Relaxed crystal structures

YTaSb2O7 (C2221), relaxed in r2SCAN:
{"group": "C222_1", "cell": {"a": 7.395, "b": 10.955, "c": 7.579}, "sites": [["Y", "4a", 0.0297, 0, 0], ["Sb", "8c", 0.2401, 0.2359, 0.7522], ["Ta", "4a", 0.5071, 0, 0], ["O", "4b", 0, 0.1719, 0.25], ["O", "4b", 0, 0.5426, 0.25], ["O", "4b", 0, 0.9008, 0.25], ["O", "8c", 0.1926, 0.3776, 0.0511], ["O", "8c", 0.2019, 0.3833, 0.452]]}

KBaB3O6 (P6322), relaxed in r2SCAN:
{"group": "P6_322", "cell": {"a": 7.114, "c": 6.813}, "sites": [["K", "2c", "1/3", "2/3", 0.25], ["Ba", "2d", "1/3", "2/3", 0.75], ["B", "6g", 0.8002, 0, 0], ["O", "6g", 0.1941, 0, 0], ["O", "6g", 0.6142, 0, 0]]}

NaBaB3O6 (C2221), relaxed in r2SCAN:
{"group": "C222_1", "cell": {"a": 12.652, "b": 6.966, "c": 6.611}, "sites": [["Na", "4a", 0.3975, 0, 0], ["Ba", "4a", 0.6887, 0, 0], ["B", "4b", 0, 0.1692, 0.25], ["O", "4b", 0, 0.3589, 0.25], ["O", "4b", 0, 0.7675, 0.25], ["B", "8c", 0.0961, 0.863, 0.2775], ["O", "8c", 0.094, 0.0634, 0.2736], ["O", "8c", 0.1835, 0.7618, 0.3049]]}

RbSrB3O6 (C2221), relaxed in r2SCAN:
{"group": "C222_1", "cell": {"a": 14.851, "b": 7.197, "c": 6.775}, "sites": [["Sr", "4a", 0.4216, 0, 0], ["Rb", "4a", 0.735, 0, 0], ["B", "4b", 0, 0.1348, 0.25], ["O", "4b", 0, 0.3199, 0.25], ["O", "4b", 0, 0.7488, 0.25], ["B", "8c", 0.0842, 0.8418, 0.2678], ["O", "8c", 0.0809, 0.0354, 0.2607], ["O", "8c", 0.1564, 0.7407, 0.3022]]}

KSrB3O6 (C2221), relaxed in r2SCAN:
{"group": "C222_1", "cell": {"a": 13.696, "b": 7.139, "c": 6.676}, "sites": [["Sr", "4a", 0.4051, 0, 0], ["K", "4a", 0.729, 0, 0], ["B", "4b", 0, 0.1445, 0.25], ["O", "4b", 0, 0.331, 0.25], ["O", "4b", 0, 0.7549, 0.25], ["B", "8c", 0.0911, 0.8487, 0.2628], ["O", "8c", 0.0876, 0.0442, 0.2603], ["O", "8c", 0.1706, 0.7482, 0.2904]]}

KMgB3O6 (C2221), relaxed in r2SCAN:
{"group": "C222_1", "cell": {"a": 8.403, "b": 12.534, "c": 6.19}, "sites": [["Mg", "4a", 0.1244, 0, 0], ["K", "4a", 0.7098, 0, 0], ["B", "4b", 0, 0.8371, 0.25], ["O", "4b", 0, 0.9462, 0.25], ["O", "4b", 0, 0.6198, 0.25], ["B", "8c", 0.1332, 0.6728, 0.3396], ["O", "8c", 0.1211, 0.7838, 0.3544], ["O", "8c", 0.2589, 0.6178, 0.3976]]}

LiBaB3O6 (C2221), relaxed in r2SCAN:
{"group": "C222_1", "cell": {"a": 8.676, "b": 12.14, "c": 5.937}, "sites": [["Li", "4a", 0.1316, 0, 0], ["Ba", "4a", 0.7471, 0, 0], ["B", "4b", 0, 0.8451, 0.25], ["O", "4b", 0, 0.9556, 0.25], ["O", "4b", 0, 0.6194, 0.25], ["B", "8c", 0.1294, 0.6743, 0.3485], ["O", "8c", 0.1135, 0.7888, 0.3686], ["O", "8c", 0.252, 0.6173, 0.3999]]}

KMgB3O6 (C2221), relaxed in r2SCAN:
{"group": "C222_1", "cell": {"a": 7.938, "b": 12.76, "c": 5.871}, "sites": [["Mg", "4b", 0, 0.1405, 0.25], ["K", "4a", 0.693, 0, 0], ["B", "4b", 0, 0.8901, 0.25], ["O", "4b", 0, 0.9919, 0.25], ["O", "4b", 0, 0.6695, 0.25], ["B", "8c", 0.1395, 0.725, 0.337], ["O", "8c", 0.1045, 0.8313, 0.3971], ["O", "8c", 0.2866, 0.6825, 0.3735]]}

KBeB3O6 (C2221), relaxed in r2SCAN:
{"group": "C222_1", "cell": {"a": 7.732, "b": 11.869, "c": 5.593}, "sites": [["Be", "4a", 0.1241, 0, 0], ["K", "4a", 0.7168, 0, 0], ["B", "4b", 0, 0.8432, 0.25], ["O", "4b", 0, 0.9596, 0.25], ["O", "4b", 0, 0.6151, 0.25], ["B", "8c", 0.1383, 0.6702, 0.3655], ["O", "8c", 0.1225, 0.7864, 0.3849], ["O", "8c", 0.272, 0.6113, 0.4426]]}

NaBeB3O6 (C2221), relaxed in r2SCAN:
{"group": "C222_1", "cell": {"a": 7.815, "b": 11.892, "c": 5.216}, "sites": [["Be", "4a", 0.1165, 0, 0], ["Na", "4a", 0.7346, 0, 0], ["B", "4b", 0, 0.8353, 0.25], ["O", "4b", 0, 0.9514, 0.25], ["O", "4b", 0, 0.6052, 0.25], ["B", "8c", 0.1433, 0.6627, 0.3497], ["O", "8c", 0.1294, 0.7786, 0.3742], ["O", "8c", 0.2828, 0.6057, 0.4038]]}

KCoB3O6 (C2221), relaxed in r2SCAN:
{"group": "C222_1", "cell": {"a": 8.021, "b": 12.7, "c": 6.28}, "sites": [["Co", "4a", 0.131, 0, 0], ["K", "4a", 0.7161, 0, 0], ["B", "4b", 0, 0.8399, 0.25], ["O", "4b", 0, 0.9478, 0.25], ["O", "4b", 0, 0.6245, 0.25], ["B", "8c", 0.1378, 0.6778, 0.3401], ["O", "8c", 0.1268, 0.7872, 0.3521], ["O", "8c", 0.2702, 0.6256, 0.4044]]}

BaAgB3O6 (C2221), relaxed in PBEsol:
{"group": "C222_1", "cell": {"a": 11.721, "b": 7.123, "c": 6.76}, "sites": [["Ag", "4a", 0.3174, 0, 0], ["Ba", "4a", 0.6522, 0, 0], ["B", "4b", 0, 0.1478, 0.25], ["O", "4b", 0, 0.3338, 0.25], ["O", "4b", 0, 0.751, 0.25], ["B", "8c", 0.1005, 0.848, 0.2983], ["O", "8c", 0.0996, 0.0424, 0.2888], ["O", "8c", 0.1961, 0.7514, 0.3359]]}

NaBaB3O6 (C2221), relaxed in PBEsol:
{"group": "C222_1", "cell": {"a": 12.577, "b": 6.966, "c": 6.602}, "sites": [["Na", "4a", 0.3963, 0, 0], ["Ba", "4a", 0.6905, 0, 0], ["B", "4b", 0, 0.1697, 0.25], ["O", "4b", 0, 0.3602, 0.25], ["O", "4b", 0, 0.7667, 0.25], ["B", "8c", 0.0967, 0.863, 0.2772], ["O", "8c", 0.0948, 0.064, 0.2761], ["O", "8c", 0.1855, 0.7617, 0.302]]}

La2BiTaO7 (C2221), relaxed in PBEsol:
{"group": "C222_1", "cell": {"a": 7.922, "b": 10.912, "c": 7.696}, "sites": [["Bi", "4a", 0.0498, 0, 0], ["La", "8c", 0.2347, 0.2704, 0.7647], ["Ta", "4a", 0.4998, 0, 0], ["O", "4b", 0, 0.1278, 0.25], ["O", "4b", 0, 0.5557, 0.25], ["O", "4b", 0, 0.8586, 0.25], ["O", "8c", 0.1524, 0.3696, 0.0458], ["O", "8c", 0.2073, 0.3826, 0.4839]]}

Bi2ThHfO7 (Cmcm), relaxed in PBEsol:
{"group": "Cmcm", "cell": {"a": 7.519, "b": 10.938, "c": 7.777}, "sites": [["Bi", "8g", 0.2321, 0.2588, 0.25], ["Th", "4a", 0, 0, 0], ["Hf", "4b", 0, 0.5, 0], ["O", "4c", 0, 0.1267, 0.25], ["O", "4c", 0, 0.4337, 0.25], ["O", "4c", 0, 0.8791, 0.25], ["O", "16h", 0.214, 0.3797, 0.5369]]}

RbBaB3O6 (P6322), relaxed in r2SCAN:
{"group": "P6_322", "cell": {"a": 7.181, "c": 6.981}, "sites": [["Rb", "2c", "1/3", "2/3", 0.25], ["Ba", "2d", "1/3", "2/3", 0.75], ["B", "6g", 0.8018, 0, 0], ["O", "6g", 0.1925, 0, 0], ["O", "6g", 0.6176, 0, 0]]}

NaBeB3O6 (C2221), relaxed in PBEsol:
{"group": "C222_1", "cell": {"a": 7.806, "b": 11.906, "c": 5.252}, "sites": [["Be", "4a", 0.1168, 0, 0], ["Na", "4a", 0.7335, 0, 0], ["B", "4b", 0, 0.8362, 0.25], ["O", "4b", 0, 0.9527, 0.25], ["O", "4b", 0, 0.6057, 0.25], ["B", "8c", 0.1429, 0.6635, 0.3517], ["O", "8c", 0.129, 0.7796, 0.3766], ["O", "8c", 0.2827, 0.6066, 0.4089]]}
